Relaxed structures: Fm-3m Pt(100) on Fm-3m ScSe(100)

2 cells of Pt(100) on 1 of ScSe(100), with [010] along [011]; the film is strained by −2.0% and −2.0% in the plane and +3.1% along its normal. The learned potential PET-MAD placed the film on the substrate, for up to three pairs of terminations. DFT then relaxed up to 6 Å on each side of the interface, with the rest of the substrate held and the rest of the film rigid, and the same atoms of each slab alone.

The interface (12 Pt, 5 Sc and 5 Se atoms), relaxed in r2SCAN+rVV10:
22
Lattice="3.8564 0 0 0 3.8564 0 0 0 38.4" pbc="T T F"
Se 1.926 1.918 7.138
Sc 3.855 3.846 7.494
Sc 1.927 1.918 9.921
Se 3.854 3.847 10.061
Sc 0 0 12.711
Se 1.928 1.928 12.711
Se 0.005 3.855 15.409
Sc 1.933 1.926 15.511
Se 1.943 1.923 18.1
Sc 0.021 3.85 19.245
Pt 0.024 1.919 21.226
Pt 1.952 3.847 21.225
Pt 1.953 1.919 23.248
Pt 0.025 3.847 23.273
Pt 0.025 1.919 25.265
Pt 1.954 3.847 25.265
Pt 1.953 1.918 27.256
Pt 0.025 3.846 27.256
Pt 0.024 1.917 29.276
Pt 1.952 3.845 29.276
Pt 1.95 1.917 31.246
Pt 0.022 3.845 31.246

The slab of Fm-3m ScSe(100) alone (5 Sc and 5 Se atoms), relaxed in r2SCAN+rVV10:
10
Lattice="3.8564 0 0 0 3.8564 0 0 0 25.6" pbc="T T F"
Se 1.926 1.918 7.226
Sc 3.855 3.846 7.582
Sc 1.927 1.918 10.009
Se 3.854 3.847 10.149
Sc 0 0 12.799
Se 1.928 1.928 12.799
Se 0.001 3.856 15.443
Sc 1.929 1.927 15.626
Sc 0 0.001 17.995
Se 1.929 1.929 18.433

The strained slab of Fm-3m Pt(100) alone (12 Pt atoms), relaxed in r2SCAN+rVV10:
12
Lattice="3.8564 0 0 0 3.8564 0 0 0 23.04" pbc="T T F"
Pt 0.043 1.916 6.557
Pt 1.971 3.845 6.557
Pt 1.973 1.916 8.519
Pt 0.044 3.845 8.519
Pt 0.047 1.917 10.522
Pt 1.975 3.845 10.522
Pt 1.977 1.917 12.526
Pt 0.048 3.845 12.526
Pt 0.047 1.916 14.546
Pt 1.975 3.844 14.546
Pt 1.974 1.915 16.517
Pt 0.046 3.844 16.517
